Relaxed point defects in Y2Ge2O7 (Fd-3m)

Each is one defect in a periodic cell, named by the atoms that it adds and removes. Nearby atoms may have rearranged, and its site needn't be the most stable one. Unless it was free, the lattice is the bulk crystal's, which may come from another functional.

Y in place of one O atom (Ge16O55Y17, charge +4, atomic moments summing to 0.7 μB), loosely relaxed in r2SCAN:
88
Lattice="0 9.915 0 -9.915 0 0 0 0 9.915" pbc="T T T"
Ge -7.439 7.433 0.022
O -1.227 3.749 0.739
O -6.14 8.794 0.846
O -3.472 9.276 1.05
O -8.581 1.232 1.237
O -1.586 1.287 1.19
O -3.716 3.302 1.173
O -8.685 4.198 1.215
O -3.724 6.218 1.247
O -0.762 6.196 1.225
O -6.696 6.18 1.276
O -8.652 8.136 1.288
O -6.201 3.706 1.663
O -1.118 8.681 1.708
Y -4.956 0.022 2.405
Ge -2.211 0.034 2.429
Y -9.883 2.534 2.431
Y -2.387 4.992 2.426
Ge -4.873 2.797 2.531
Ge -7.5 4.917 2.477
Ge -0.018 7.359 2.49
Y -5.088 7.041 2.618
Y -7.859 9.748 2.637
O -3.526 1.445 3.083
O -8.707 6.149 3.264
O -6.109 1.634 3.462
O -3.311 8.79 3.62
O -1.145 0.777 3.714
O -8.184 3.648 3.69
O -1.224 3.719 3.695
O -1.309 6.684 3.692
O -6.212 8.665 3.719
O -4.136 3.845 3.754
O -6.264 5.616 3.782
O -9.238 8.575 3.821
O -8.652 1.196 4.244
O -3.774 6.237 4.247
Y -2.447 2.483 4.95
Ge -7.47 2.474 4.979
Y -0.04 4.947 4.987
Ge -4.961 4.959 5.045
Y -7.496 7.386 5.01
Ge -2.504 7.447 4.955
Ge -0.025 9.905 5.029
Y -5.065 9.762 5.325
O -6.165 3.644 5.68
O -1.307 8.704 5.711
O -6.696 1.197 6.156
O -3.723 1.234 6.157
O -0.763 1.259 6.193
O -8.67 3.25 6.194
O -3.713 4.209 6.214
O -8.709 6.179 6.218
O -5.766 6.169 6.236
O -1.729 6.214 6.183
O -3.763 8.16 6.183
O -8.71 9.131 6.236
O -1.237 3.733 6.656
O -6.263 8.617 6.762
Y -2.402 0.054 7.411
Ge -0.008 2.51 7.411
Y -4.906 2.555 7.402
Ge -2.455 4.977 7.426
Ge -7.501 -0.001 7.457
Y -7.465 4.967 7.458
Ge -4.963 7.371 7.458
Y -0.033 7.412 7.458
O -8.685 1.265 8.176
O -3.708 6.198 8.196
O -6.218 0.824 8.639
O -1.212 1.743 8.649
O -4.17 8.671 8.583
O -9.158 3.736 8.661
O -6.189 3.731 8.656
O -3.205 3.748 8.659
O -1.229 5.74 8.661
O -6.172 6.697 8.743
O -8.181 8.705 8.74
O -1.232 8.698 8.674
O -3.681 1.31 9.045
O -8.663 6.207 9.158
Ge -4.898 0.021 9.625
Y -7.544 2.559 9.818
Y -4.904 4.975 9.838
Y -9.879 0.037 9.852
Ge -2.426 2.516 9.872
Ge -0.004 4.985 9.887
Y -2.462 7.449 9.91

Y in place of one Ge atom (Ge15O56Y17, charge -1), relaxed in r2SCAN:
88
Lattice="0 9.915 0 -9.915 0 0 0 0 9.915" pbc="T T T"
Y -7.427 2.488 0.012
O -1.218 3.706 0.764
O -6.209 8.697 0.764
O -8.676 1.239 1.236
O -5.724 1.241 1.239
O -1.705 1.239 1.237
O -3.736 3.209 1.173
O -8.675 4.191 1.239
O -6.706 6.179 1.172
O -3.72 6.197 1.211
O -0.768 6.207 1.216
O -8.676 8.211 1.237
O -3.708 9.148 1.216
O -6.175 3.74 1.748
O -1.241 8.674 1.701
Y -7.427 0.015 2.486
Ge -2.472 0 2.468
Y -9.9 2.489 2.486
Ge -4.917 2.457 2.455
Ge -7.458 4.999 2.455
Y -2.462 4.954 2.456
Ge -0.001 7.443 2.468
Y -4.96 7.455 2.458
O -3.736 1.175 3.207
O -8.741 6.179 3.207
O -3.994 3.597 3.595
O -6.318 5.922 3.595
O -1.218 0.766 3.703
O -6.175 1.749 3.738
O -8.166 3.74 3.738
O -1.219 3.717 3.715
O -1.173 6.706 3.735
O -9.149 8.697 3.703
O -6.198 8.698 3.716
O -3.211 8.742 3.734
O -3.595 6.32 3.983
O -8.674 1.241 4.189
Ge -2.457 7.459 4.911
Ge 0 0 4.955
Ge -7.458 2.457 4.997
Y -2.462 2.458 4.951
Y -4.954 4.963 4.96
Y -0.004 4.955 4.954
Y -7.457 7.453 4.952
Y -4.961 9.913 4.955
O -1.242 8.673 5.721
O -6.317 3.596 5.919
O -6.706 1.174 6.176
O -3.719 1.213 6.193
O -0.768 1.218 6.205
O -8.74 3.209 6.177
O -8.703 6.196 6.193
O -1.753 6.173 6.171
O -3.743 8.162 6.17
O -8.698 9.147 6.206
O -3.595 3.985 6.316
O -5.931 6.32 6.317
O -1.172 3.738 6.704
O -6.178 8.743 6.704
Ge -7.445 0 7.441
Ge -0.001 2.471 7.441
Y -0.017 7.429 7.427
Y -2.487 9.898 7.425
Y -4.957 2.459 7.452
Ge -2.457 4.914 7.456
Y -7.457 4.954 7.451
Ge -5.002 7.458 7.456
O -8.677 1.239 8.208
O -3.744 6.172 8.158
O -6.209 0.767 8.694
O -1.241 1.704 8.672
O -9.148 3.706 8.694
O -6.198 3.717 8.695
O -3.211 3.736 8.739
O -1.243 5.724 8.671
O -6.178 6.705 8.74
O -8.211 8.674 8.672
O -4.192 8.673 8.671
O -1.241 8.675 8.673
O -3.707 1.218 9.145
O -8.697 6.208 9.145
Ge -4.958 0 9.912
Ge -2.472 2.471 9.912
Y -4.96 4.957 9.91
Ge 0 4.957 9.912
Ge -7.445 7.443 9.912
Y -2.486 7.428 9.896
Y -0.002 9.913 9.911

Ge in place of one O atom (Ge17O55Y16, charge +2), loosely relaxed in r2SCAN:
88
Lattice="0 9.915 0 -9.915 0 0 0 0 9.915" pbc="T T T"
Y -0.034 0.007 0.01
Y -4.979 4.926 0.005
Ge -0.016 5.013 0.005
Ge -7.468 7.429 0.032
Ge -6.086 0.556 0.558
O -1.262 3.776 0.808
O -6.291 8.648 0.905
O -1.778 1.224 1.221
O -3.818 3.138 1.163
O -6.68 6.163 1.241
O -3.734 6.161 1.237
O -0.778 6.22 1.246
O -8.749 1.275 1.274
O -8.722 4.244 1.252
O -8.697 8.165 1.276
O -3.432 8.899 1.284
O -6.227 3.662 1.716
O -1.084 8.768 1.82
Y -0.044 2.52 2.515
Ge -7.45 4.961 2.498
Y -2.467 5.014 2.521
Y -4.98 7.418 2.484
Ge -0.002 7.421 2.511
Ge -4.944 2.584 2.58
Ge -2.392 9.892 2.551
Y -7.717 9.848 2.673
O -3.811 1.173 3.14
O -8.678 6.195 3.265
O -6.226 1.721 3.66
O -8.216 3.714 3.711
O -4.16 3.745 3.736
O -1.261 3.751 3.746
O -6.192 5.702 3.719
O -1.263 6.665 3.715
O -6.235 8.677 3.712
O -1.259 0.811 3.772
O -9.185 8.63 3.826
O -3.219 8.697 3.759
O -8.72 1.256 4.242
O -3.739 6.206 4.2
Y -4.981 0.001 4.926
Ge -0.015 0.008 5.011
Ge -7.448 2.502 4.959
Y -2.472 2.521 5.001
Ge -4.963 4.979 4.976
Y -0.003 4.976 4.976
Y -7.412 7.425 4.987
Ge -2.491 7.421 4.963
O -6.191 3.722 5.701
O -1.226 8.656 5.716
O -6.681 1.244 6.164
O -3.733 1.238 6.156
O -0.777 1.25 6.215
O -8.677 3.269 6.194
O -3.739 4.202 6.201
O -8.68 6.213 6.206
O -5.738 6.209 6.205
O -1.724 6.203 6.201
O -3.737 8.185 6.172
O -8.682 9.161 6.229
O -1.263 3.717 6.66
O -6.174 8.715 6.729
Y -2.397 9.859 7.269
Ge -7.468 0.034 7.429
Y -4.976 2.485 7.414
Ge -0.003 2.513 7.418
Y -7.413 4.996 7.419
Ge -2.491 4.962 7.416
Ge -4.958 7.43 7.427
Y -9.88 7.459 7.456
O -8.698 1.278 8.163
O -3.739 6.172 8.18
O -9.186 3.824 8.629
O -3.984 8.61 8.609
O -6.293 0.91 8.653
O -6.236 3.716 8.673
O -3.221 3.76 8.691
O -1.226 5.717 8.652
O -6.176 6.728 8.71
O -8.178 8.729 8.728
O -1.249 8.679 8.678
O -1.089 1.817 8.761
O -3.433 1.286 8.894
O -8.683 6.23 9.158
Y -7.719 2.669 9.846
Y -2.405 7.267 9.846
Ge -2.394 2.554 9.889
Ge -4.1 9.859 9.856

Ge in place of one O atom (Ge17O55Y16, charge +4), loosely relaxed in r2SCAN:
88
Lattice="0 9.915 0 -9.915 0 0 0 0 9.915" pbc="T T T"
Ge -2.476 2.46 0.019
O -6.166 8.72 0.664
O -1.251 3.704 0.774
O -8.64 1.258 1.219
O -8.689 4.214 1.231
O -6.668 6.216 1.247
O -3.688 6.172 1.225
O -0.752 6.175 1.236
O -8.673 8.176 1.246
O -1.727 1.212 1.266
O -3.762 3.208 1.277
O -3.799 9.19 1.344
O -6.236 3.714 1.662
O -1.213 8.64 1.69
Ge -5.101 0.359 2.113
Y -9.905 2.526 2.463
Ge -7.475 4.981 2.47
Y -2.395 4.979 2.475
Y -4.941 7.226 2.548
Ge -0.007 7.382 2.472
Ge -2.305 9.849 2.541
Ge -4.984 2.826 2.62
Y -7.8 9.819 2.575
O -3.803 1.134 3.199
O -8.65 6.222 3.249
O -6.023 8.908 3.48
O -6.168 1.811 3.671
O -8.196 3.726 3.707
O -1.221 3.716 3.737
O -6.179 5.691 3.712
O -1.233 6.651 3.713
O -3.179 8.669 3.725
O -1.215 0.787 3.752
O -4.096 3.788 3.803
O -9.216 8.633 3.761
O -8.674 1.232 4.217
O -3.72 6.21 4.226
Y -7.406 7.456 4.936
Ge -0.009 0.006 5.011
Ge -7.447 2.507 4.972
Y -9.895 4.967 4.969
Ge -4.941 4.987 5.022
Ge -2.446 7.42 4.973
Y -2.406 2.526 5.057
Y -4.943 9.841 5.164
O -6.178 3.724 5.714
O -1.233 8.68 5.742
O -8.619 6.249 6.144
O -6.669 1.23 6.176
O -0.754 1.243 6.218
O -3.69 1.251 6.217
O -8.673 3.251 6.203
O -3.717 4.207 6.236
O -5.744 6.216 6.177
O -1.697 6.187 6.206
O -3.72 8.167 6.183
O -8.652 9.144 6.171
O -1.237 3.713 6.684
O -6.179 8.681 6.701
Ge -7.477 0.007 7.411
Y -2.395 0.003 7.415
Y -4.946 2.534 7.422
Ge -0.008 2.488 7.436
Ge -2.463 4.944 7.449
Y -7.435 4.976 7.418
Y -9.896 7.425 7.427
Ge -4.941 7.372 7.405
O -8.69 1.248 8.177
O -3.717 6.157 8.186
O -4.096 8.591 8.604
O -6.237 0.816 8.676
O -1.252 1.705 8.689
O -9.177 3.726 8.667
O -6.212 3.73 8.663
O -3.238 3.688 8.704
O -1.237 5.708 8.681
O -6.177 6.679 8.668
O -8.196 8.685 8.666
O -1.221 8.656 8.679
O -8.673 6.19 9.142
O -3.763 1.201 9.186
Ge -4.987 9.773 9.563
Y -7.587 2.577 9.815
Y -9.905 0.015 9.866
Y -4.945 4.97 9.859
Ge -0.007 4.957 9.906
Y -2.406 7.335 9.867
Ge -7.446 7.421 9.885

Ge in place of one O atom (Ge17O55Y16, charge +6), loosely relaxed in r2SCAN:
88
Lattice="0 9.915 0 -9.915 0 0 0 0 9.915" pbc="T T T"
Ge -2.9 2.416 0.007
Ge -7.363 7.469 0.012
Ge -0.221 2.591 0.102
O -6.159 8.662 0.803
O -8.906 1.566 1.065
O -1.619 1.645 1.082
O -0.65 4 1.141
O -5.687 1.224 1.245
O -6.71 6.162 1.242
O -0.776 6.447 1.185
O -3.662 9.207 1.224
O -3.814 3.305 1.269
O -3.704 6.217 1.262
O -8.614 8.237 1.274
O -6.342 3.702 1.712
O -1.193 8.84 1.739
Y -7.411 0.019 2.496
Ge -4.993 2.488 2.528
Y -4.936 7.45 2.514
Ge -9.901 7.5 2.515
Ge -7.287 5.03 2.638
Y -2.475 5.028 2.56
Ge -2.525 9.834 2.588
Y -9.899 2.369 2.921
O -3.683 1.265 3.202
O -8.708 6.131 3.153
O -1.252 0.718 3.717
O -6.197 1.707 3.717
O -8.185 3.714 3.668
O -4.232 3.737 3.718
O -1.227 6.71 3.703
O -3.277 8.638 3.749
O -9.113 8.668 3.733
O -6.23 8.714 3.68
O -1.277 3.739 3.803
O -6.138 5.791 3.787
O -3.681 6.171 4.22
O -8.626 1.192 4.267
Ge -7.371 2.484 4.969
Y -2.577 2.505 4.953
Ge -4.914 4.974 4.999
Y -0.016 5.032 4.966
Ge -2.481 7.403 4.974
Y -7.395 7.477 5.004
Ge -9.912 9.83 4.964
Y -4.98 9.885 4.977
O -6.18 3.737 5.701
O -1.239 8.637 5.701
O -0.811 1.178 6.125
O -6.651 1.249 6.202
O -3.724 1.206 6.185
O -8.63 3.278 6.18
O -3.692 4.169 6.221
O -8.641 6.208 6.201
O -5.694 6.179 6.23
O -1.699 6.183 6.196
O -3.711 8.173 6.201
O -8.682 9.149 6.22
O -1.165 3.731 6.698
O -6.188 8.665 6.662
Ge -9.876 2.372 7.159
Y -4.976 2.494 7.322
Y -2.533 9.794 7.347
Y -7.347 5.011 7.414
Ge -2.461 4.959 7.417
Ge -4.944 7.417 7.433
Y -0.008 7.472 7.359
Ge -7.413 9.905 7.408
O -8.658 1.307 8.14
O -3.7 6.175 8.191
O -1.118 1.905 8.632
O -6.133 3.728 8.646
O -6.179 0.703 8.667
O -3.197 3.742 8.737
O -1.244 5.743 8.658
O -6.176 6.69 8.693
O -4.201 8.642 8.677
O -8.146 8.705 8.69
O -1.232 8.698 8.656
O -3.763 1.153 9.068
O -9.023 3.759 9.146
O -8.618 6.282 9.144
Y -7.14 2.337 9.838
Y -4.977 5.05 9.9
Ge -0.017 5.331 9.887
Y -2.548 7.495 9.89
Y -9.792 9.645 9.914
Ge -4.965 9.835 9.907

Ge in place of one O atom (Ge17O55Y16, charge -2), loosely relaxed in r2SCAN:
88
Lattice="0 9.915 0 -9.915 0 0 0 0 9.915" pbc="T T T"
Ge -2.415 2.472 0.004
Y -0.04 9.871 0.012
Y -4.995 4.703 0.145
O -1.101 3.677 0.727
O -6.171 8.554 0.756
Ge -5.671 1.622 0.865
O -8.804 1.248 1.219
O -8.662 4.24 1.208
O -3.761 6.147 1.222
O -6.721 6.193 1.225
O -0.773 6.203 1.24
O -8.674 8.2 1.235
O -1.743 1.21 1.263
O -3.434 3.384 1.334
O -3.615 8.973 1.281
O -1.191 8.679 1.737
O -6.1 3.925 1.944
Y -7.449 0.055 2.419
Y -0.033 2.466 2.512
Ge -7.443 4.994 2.504
Y -2.447 4.996 2.486
Ge -9.905 7.449 2.481
Y -4.987 7.405 2.456
Ge -2.459 9.873 2.516
Ge -4.836 2.511 2.682
O -8.7 6.197 3.237
O -3.613 1.193 3.42
O -1.188 0.738 3.707
O -8.235 3.726 3.708
O -1.263 3.717 3.75
O -1.226 6.681 3.729
O -3.227 8.645 3.744
O -9.149 8.654 3.735
O -6.195 8.721 3.67
O -6.168 1.722 3.842
O -4.121 3.737 3.823
O -6.222 5.802 3.779
O -8.673 1.24 4.188
O -3.711 6.185 4.206
Y -7.439 7.481 4.909
Ge -9.906 9.909 4.939
Y -4.986 0.02 4.984
Ge -7.439 2.489 4.968
Y -2.506 2.502 5.035
Ge -4.968 4.97 4.991
Y -0.009 4.961 4.952
Ge -2.481 7.425 4.966
O -6.245 3.77 5.695
O -1.226 8.662 5.709
O -8.72 3.255 6.148
O -8.703 6.252 6.138
O -6.723 1.249 6.197
O -0.777 1.237 6.182
O -3.761 1.254 6.243
O -3.749 4.199 6.234
O -5.713 6.203 6.19
O -1.727 6.188 6.203
O -3.711 8.187 6.207
O -8.702 9.151 6.191
O -6.22 8.618 6.593
O -1.284 3.714 6.664
Ge -0.017 2.499 7.389
Ge -2.528 4.948 7.445
Y -7.4 5.038 7.356
Ge -4.968 7.402 7.422
Y -0.012 7.437 7.429
Ge -7.447 9.885 7.394
Y -2.448 9.908 7.396
Y -4.992 2.339 7.68
O -8.679 1.258 8.137
O -3.746 6.163 8.192
O -6.126 0.557 8.481
O -9.226 3.873 8.514
O -6.329 3.798 8.592
O -6.245 6.698 8.621
O -1.108 1.748 8.71
O -3.239 3.692 8.702
O -1.281 5.725 8.678
O -4.13 8.579 8.653
O -1.269 8.638 8.672
O -8.238 8.68 8.662
O -3.439 1.145 9.008
O -8.718 6.24 9.136
Y -7.808 2.619 9.74
Ge -0.011 4.996 9.892
Ge -7.439 7.424 9.9
Y -2.511 7.353 9.886
Ge -4.839 9.718 9.885

Ge in place of one O atom (Ge17O55Y16, charge +3, atomic moments summing to 0.8 μB), loosely relaxed in r2SCAN:
88
Lattice="0 9.915 0 -9.915 0 0 0 0 9.915" pbc="T T T"
O -6.142 8.709 0.674
O -1.235 3.715 0.762
O -8.582 1.228 1.247
O -1.681 1.231 1.243
O -3.732 3.265 1.246
O -8.685 4.209 1.229
O -3.716 6.21 1.246
O -0.755 6.189 1.238
O -6.674 6.211 1.252
O -8.647 8.172 1.267
O -3.674 9.21 1.266
O -6.235 3.711 1.653
O -1.178 8.65 1.695
Ge -4.989 0.415 2.032
Y -9.878 2.502 2.464
Ge -7.473 4.972 2.477
Y -2.412 4.999 2.468
Ge -9.91 7.387 2.486
Ge -2.272 9.868 2.521
Ge -4.962 2.818 2.58
Y -5 7.316 2.56
Y -7.673 9.775 2.618
O -3.693 1.224 3.154
O -8.677 6.186 3.262
O -1.187 0.786 3.743
O -6.143 1.802 3.676
O -8.197 3.706 3.705
O -1.23 3.704 3.709
O -6.186 5.661 3.708
O -1.25 6.661 3.712
O -3.197 8.702 3.703
O -4.106 3.798 3.782
O -9.213 8.629 3.764
O -6.258 8.604 3.785
O -8.651 1.211 4.218
O -3.739 6.228 4.217
Ge -7.441 2.495 4.967
Y -2.428 2.504 5.016
Y -0.012 4.947 4.973
Ge -4.953 4.991 5.008
Y -7.471 7.384 5.01
Ge -2.471 7.434 4.963
Ge -9.913 9.908 5.005
Y -4.999 9.832 5.069
O -6.184 3.718 5.714
O -1.248 8.681 5.733
O -6.676 1.225 6.173
O -3.717 1.233 6.174
O -0.757 1.242 6.203
O -8.676 3.239 6.198
O -3.722 4.209 6.219
O -8.708 6.168 6.226
O -5.753 6.196 6.199
O -1.722 6.194 6.2
O -3.738 8.179 6.169
O -8.68 9.132 6.205
O -1.247 3.711 6.674
O -6.187 8.686 6.728
Ge -7.476 0.002 7.415
Y -2.415 0.01 7.395
Y -4.942 2.53 7.398
Ge -0.009 2.485 7.425
Y -7.443 4.958 7.437
Ge -2.473 4.957 7.44
Ge -4.953 7.39 7.406
Y -0.014 7.421 7.45
O -8.687 1.249 8.18
O -3.721 6.18 8.188
O -4.114 8.62 8.6
O -6.242 0.831 8.667
O -1.233 1.717 8.677
O -9.174 3.726 8.667
O -6.196 3.719 8.674
O -3.23 3.71 8.686
O -1.246 5.719 8.683
O -6.184 6.677 8.674
O -8.196 8.688 8.685
O -1.234 8.685 8.691
O -3.725 1.234 9.113
O -8.675 6.195 9.156
Ge -4.972 9.833 9.569
Y -7.578 2.568 9.824
Y -9.877 0.012 9.888
Ge -2.455 2.48 9.911
Y -4.94 4.989 9.865
Ge -0.008 4.968 9.909
Ge -7.439 7.424 9.897
Y -2.434 7.382 9.893

Ge in place of one O atom (Ge17O55Y16, charge +1, atomic moments summing to 0.8 μB), loosely relaxed in r2SCAN:
88
Lattice="0 9.915 0 -9.915 0 0 0 0 9.915" pbc="T T T"
Y -0.021 0.022 0.022
Y -4.981 4.935 0.009
Ge -0.015 5.027 0
Ge -7.447 7.445 0.043
Ge -6.122 0.606 0.607
O -1.224 3.774 0.788
O -6.239 8.615 0.924
O -1.778 1.237 1.234
O -3.707 3.255 1.173
O -6.681 6.17 1.235
O -3.738 6.186 1.225
O -0.783 6.229 1.241
O -8.789 1.3 1.296
O -8.735 4.264 1.254
O -8.691 8.177 1.282
O -3.439 8.926 1.285
O -6.261 3.694 1.676
O -1.087 8.764 1.814
Ge -4.97 2.475 2.472
Y -0.05 2.527 2.524
Ge -7.446 4.96 2.487
Y -2.519 4.965 2.488
Y -4.976 7.424 2.483
Ge -0.003 7.417 2.513
Ge -2.388 9.891 2.563
Y -7.734 9.876 2.684
O -3.709 1.176 3.25
O -8.675 6.196 3.263
O -6.261 1.68 3.693
O -8.217 3.714 3.711
O -4.219 3.7 3.697
O -6.2 5.709 3.717
O -1.258 6.655 3.714
O -6.242 8.682 3.719
O -3.22 8.663 3.749
O -1.224 0.792 3.771
O -1.286 3.755 3.752
O -9.182 8.623 3.834
O -3.731 6.177 4.189
O -8.736 1.257 4.263
Y -4.981 0.011 4.933
Ge -4.965 4.947 4.945
Ge -0.015 0.002 5.024
Ge -7.446 2.49 4.958
Y -2.52 2.491 4.96
Y -0.013 4.978 4.975
Y -7.41 7.415 4.99
Ge -2.489 7.407 4.953
O -6.2 3.721 5.707
O -1.23 8.652 5.724
O -6.681 1.238 6.17
O -3.737 1.229 6.184
O -0.783 1.244 6.225
O -8.675 3.266 6.194
O -3.732 4.192 6.174
O -8.683 6.209 6.206
O -5.731 6.197 6.194
O -1.723 6.2 6.198
O -3.734 8.175 6.166
O -8.678 9.163 6.245
O -1.257 3.717 6.651
O -6.175 8.704 6.725
Y -2.399 9.863 7.285
Ge -7.449 0.045 7.444
Y -4.977 2.486 7.422
Ge -0.003 2.515 7.415
Y -7.41 4.993 7.412
Ge -2.489 4.955 7.403
Ge -4.954 7.42 7.417
Y -9.871 7.462 7.459
O -8.694 1.283 8.175
O -3.734 6.168 8.17
O -6.245 0.931 8.619
O -9.183 3.834 8.62
O -1.229 5.725 8.648
O -3.977 8.606 8.603
O -6.242 3.723 8.679
O -3.22 3.751 8.659
O -6.176 6.725 8.699
O -8.16 8.742 8.74
O -1.234 8.685 8.684
O -1.092 1.812 8.757
O -3.443 1.288 8.925
O -8.678 6.246 9.16
Ge -2.388 2.566 9.888
Y -7.733 2.685 9.871
Y -2.403 7.283 9.854
Ge -4.164 9.853 9.852

Ge in place of one O atom (Ge17O55Y16, charge +5, atomic moments summing to 0.7 μB), loosely relaxed in r2SCAN:
88
Lattice="0 9.915 0 -9.915 0 0 0 0 9.915" pbc="T T T"
Ge -2.455 2.463 0.015
O -1.237 3.699 0.775
O -6.192 9.121 0.835
O -8.648 1.265 1.212
O -3.737 3.223 1.245
O -8.672 4.229 1.227
O -3.685 6.17 1.238
O -0.753 6.169 1.238
O -8.686 8.167 1.243
O -1.715 1.213 1.265
O -6.662 6.313 1.273
O -3.784 9.197 1.353
O -6.197 3.798 1.637
O -1.208 8.638 1.704
Ge -5.111 0.251 2.224
Y -9.908 2.527 2.459
Ge -4.954 2.826 2.534
Ge -7.465 4.994 2.47
Y -2.385 4.964 2.467
Ge -0.022 7.368 2.485
Ge -2.304 9.853 2.539
Y -4.888 7.205 2.606
Y -7.859 9.809 2.584
O -3.786 1.123 3.193
O -6.195 1.645 3.273
O -8.658 6.205 3.253
O -6 8.927 3.463
O -8.162 3.695 3.695
O -1.22 3.709 3.74
O -6.184 5.703 3.729
O -1.241 6.636 3.72
O -3.175 8.65 3.742
O -1.208 0.773 3.754
O -4.137 3.752 3.792
O -9.223 8.611 3.782
O -8.687 1.235 4.226
O -3.714 6.181 4.248
Ge -7.52 2.503 5.007
Y -2.413 2.51 5.044
Ge -4.948 4.965 5.025
Y -0.001 4.97 4.97
Y -7.428 7.44 4.952
Ge -2.44 7.406 4.986
Ge -0.023 9.909 5.024
Y -4.889 9.786 5.186
O -6.178 3.669 5.663
O -1.241 8.673 5.756
O -6.663 1.204 6.078
O -8.631 6.243 6.15
O -3.686 1.238 6.219
O -0.754 1.24 6.223
O -8.687 3.266 6.221
O -3.72 4.198 6.229
O -5.75 6.185 6.208
O -1.692 6.179 6.214
O -3.715 8.146 6.211
O -8.66 9.139 6.188
O -1.245 3.706 6.686
O -6.185 8.664 6.689
Ge -7.467 0.008 7.399
Y -2.385 0.01 7.427
Y -4.936 2.542 7.4
Ge -0.018 2.486 7.445
Y -7.45 4.972 7.419
Ge -4.948 7.368 7.427
Y -0.002 7.422 7.422
Ge -2.467 4.94 7.452
O -8.673 1.251 8.163
O -3.72 6.164 8.194
O -6.199 0.841 8.596
O -4.137 8.602 8.64
O -1.239 1.702 8.693
O -9.178 3.716 8.677
O -6.206 3.742 8.65
O -3.228 3.692 8.7
O -1.244 5.706 8.686
O -6.178 6.73 8.724
O -8.161 8.698 8.699
O -1.221 8.654 8.684
O -8.688 6.172 9.127
O -3.738 1.233 9.171
Ge -4.954 9.859 9.566
Y -7.573 2.58 9.813
Y -4.936 4.991 9.849
Y -9.908 0.019 9.865
Ge -0.016 4.948 9.908
Y -2.412 7.347 9.882
Ge -7.522 7.384 9.89

Ge in place of one O atom (Ge17O55Y16, charge -1, atomic moments summing to 0.7 μB), loosely relaxed in r2SCAN:
88
Lattice="0 9.915 0 -9.915 0 0 0 0 9.915" pbc="T T T"
Y -4.992 4.901 0.066
O -1.154 3.693 0.735
O -6.159 8.54 0.708
O -8.826 1.224 1.218
O -1.762 1.23 1.232
Ge -5.803 1.292 1.224
O -8.656 4.199 1.208
O -6.718 6.202 1.237
O -3.737 6.195 1.241
O -0.77 6.187 1.237
O -8.695 8.172 1.242
O -3.585 9.008 1.232
O -3.557 3.387 1.257
O -1.18 8.68 1.735
O -6.082 3.914 1.831
Y -4.986 7.474 2.434
Y -0.02 2.494 2.486
Ge -7.425 4.97 2.487
Y -2.455 5.006 2.486
Ge -0.009 7.409 2.487
Y -7.687 9.818 2.533
Ge -2.448 9.893 2.499
Ge -4.787 2.617 2.619
O -8.695 6.172 3.239
O -3.573 1.247 3.387
O -1.163 0.737 3.69
O -8.209 3.714 3.708
O -1.248 3.731 3.731
O -1.248 6.668 3.721
O -6.242 8.698 3.697
O -3.234 8.67 3.722
O -4.089 3.786 3.801
O -6.212 5.761 3.768
O -9.188 8.592 3.789
O -6.127 1.791 3.872
O -8.674 1.221 4.203
O -3.725 6.215 4.207
Y -4.986 0.056 4.91
Ge -7.429 2.488 4.967
Y -2.462 2.489 5.004
Y -9.907 4.959 4.955
Ge -4.957 4.99 4.99
Y -7.407 7.427 4.967
Ge -2.494 7.437 4.959
Ge -0.004 9.903 4.966
O -6.21 3.76 5.746
O -1.246 8.673 5.717
O -6.715 1.24 6.195
O -3.74 1.245 6.198
O -0.78 1.238 6.182
O -8.697 3.243 6.167
O -3.731 4.21 6.222
O -8.673 6.198 6.19
O -5.72 6.201 6.203
O -1.717 6.197 6.196
O -3.722 8.192 6.186
O -8.693 9.143 6.204
O -6.206 8.642 6.647
O -1.256 3.722 6.661
Ge -0.02 2.491 7.397
Y -7.403 4.979 7.421
Ge -2.497 4.962 7.437
Ge -4.957 7.413 7.412
Y 0 7.43 7.426
Ge -7.437 9.898 7.413
Y -2.468 9.91 7.384
Y -4.985 2.428 7.488
O -8.714 1.234 8.149
O -3.722 6.19 8.191
O -6.179 0.711 8.539
O -9.196 3.803 8.572
O -6.207 6.653 8.642
O -4.122 8.618 8.615
O -1.271 8.646 8.647
O -1.178 1.74 8.681
O -6.252 3.703 8.693
O -3.236 3.724 8.675
O -1.247 5.72 8.672
O -8.222 8.673 8.671
O -3.581 1.228 9.011
O -8.692 6.212 9.142
Y -7.725 2.511 9.757
Ge -4.803 9.788 9.811
Ge -2.446 2.498 9.894
Ge -9.912 4.971 9.9
Ge -7.435 7.423 9.9
Y -2.472 7.377 9.9
Y -0.062 9.883 9.902
